Relaxed crystal structures

Na4SiO4 (P-1), relaxed in r2SCAN:
{"group": "P-1", "cell": {"a": 5.562, "b": 5.554, "c": 8.494, "alpha": 84.65, "beta": 69.71, "gamma": 67.52}, "sites": [["Si", "2i", 0.095, 0.7243, 0.248], ["Na", "2i", 0.7333, 0.2634, 0.1699], ["Na", "2i", 0.7169, 0.7564, 0.0187], ["Na", "2i", 0.0642, 0.2334, 0.3901], ["Na", "2i", 0.5448, 0.7314, 0.4378], ["O", "2i", 0.298, 0.5419, 0.352], ["O", "2i", 0.8344, 0.9638, 0.3746], ["O", "2i", 0.2593, 0.8539, 0.0871], ["O", "2i", 0.9595, 0.5415, 0.1939]]}
